Relaxed structures: Cs2PdF3I

In Cs2PdF3I, every Cs atom was replaced by K, Rb or Tl. Each began in the structure of Cs2PdF3I, and the atoms and the lattice relaxed within its symmetry.

K2PdF3I (Amm2), relaxed in PBEsol (Quantum ESPRESSO):
{"group": "Amm2", "cell": {"a": 3.767, "b": 10.185, "c": 7.637}, "sites": [["F", "2b", 0.5, 0, 0.0141], ["F", "4e", 0.5, 0.1945, 0.2722], ["I", "2b", 0.5, 0, 0.6131], ["K", "4d", 0, 0.1987, 0.9868], ["Pd", "2b", 0.5, 0, 0.2825]]}

K2PdF3I (Amm2), relaxed in r2SCAN (VASP):
{"group": "Amm2", "cell": {"a": 3.785, "b": 10.279, "c": 7.712}, "sites": [["F", "2b", 0.5, 0, 0.0172], ["F", "4e", 0.5, 0.193, 0.2721], ["I", "2b", 0.5, 0, 0.6124], ["K", "4d", 0, 0.1976, 0.9856], ["Pd", "2b", 0.5, 0, 0.2828]]}

Rb2PdF3I (Amm2), relaxed in HSE06 (VASP):
{"group": "Amm2", "cell": {"a": 4.001, "b": 10.702, "c": 8.029}, "sites": [["F", "2b", 0.5, 0, 0.0291], ["F", "4e", 0.5, 0.1842, 0.2738], ["I", "2b", 0.5, 0, 0.601], ["Pd", "2b", 0.5, 0, 0.2828], ["Rb", "4d", 0, 0.1986, 0.9837]]}

Rb2PdF3I (Amm2), relaxed in PBEsol (Quantum ESPRESSO):
{"group": "Amm2", "cell": {"a": 3.935, "b": 10.503, "c": 7.791}, "sites": [["F", "2b", 0.5, 0, 0.0198], ["F", "4e", 0.5, 0.1884, 0.272], ["I", "2b", 0.5, 0, 0.6078], ["Pd", "2b", 0.5, 0, 0.2822], ["Rb", "4d", 0, 0.1989, 0.987]]}

Tl2PdF3I (Amm2), relaxed in PBEsol (Quantum ESPRESSO):
{"group": "Amm2", "cell": {"a": 3.906, "b": 10.142, "c": 7.772}, "sites": [["F", "2b", 0.5, 0, 0.0152], ["F", "4e", 0.5, 0.1949, 0.2719], ["I", "2b", 0.5, 0, 0.6052], ["Pd", "2b", 0.5, 0, 0.2794], ["Tl", "4d", 0, 0.2045, 0.9921]]}

Tl2PdF3I (Amm2), relaxed in r2SCAN (VASP):
{"group": "Amm2", "cell": {"a": 3.938, "b": 10.359, "c": 7.805}, "sites": [["F", "2b", 0.5, 0, 0.019], ["F", "4e", 0.5, 0.1911, 0.2729], ["I", "2b", 0.5, 0, 0.6086], ["Pd", "2b", 0.5, 0, 0.2819], ["Tl", "4d", 0, 0.2004, 0.9862]]}

Tl2PdF3I (Amm2), held on the lattice of Cs2PdF3I, relaxed in HSE06 (VASP):
{"group": "Amm2", "cell": {"a": 4.225, "b": 11.114, "c": 8.272}, "sites": [["F", "2b", 0.5, 0, 0.0235], ["F", "4e", 0.5, 0.1779, 0.2597], ["I", "2b", 0.5, 0, 0.5775], ["Pd", "2b", 0.5, 0, 0.2682], ["Tl", "4d", 0, 0.2053, 0.0196]]}

Tl2PdF3I (Amm2), held on the lattice of Cs2PdF3I, relaxed in PBEsol (Quantum ESPRESSO):
{"group": "Amm2", "cell": {"a": 4.15, "b": 10.874, "c": 7.972}, "sites": [["F", "2b", 0.5, 0, 0.0119], ["F", "4e", 0.5, 0.1827, 0.2602], ["I", "2b", 0.5, 0, 0.586], ["Pd", "2b", 0.5, 0, 0.2679], ["Tl", "4d", 0, 0.2003, 0.0208]]}

Tl2PdF3I (Amm2), held on the lattice of Cs2PdF3I, relaxed in r2SCAN (VASP):
{"group": "Amm2", "cell": {"a": 4.195, "b": 11.05, "c": 8.038}, "sites": [["F", "2b", 0.5, 0, 0.0162], ["F", "4e", 0.5, 0.1801, 0.2609], ["I", "2b", 0.5, 0, 0.589], ["Pd", "2b", 0.5, 0, 0.2707], ["Tl", "4d", 0, 0.1958, 0.015]]}
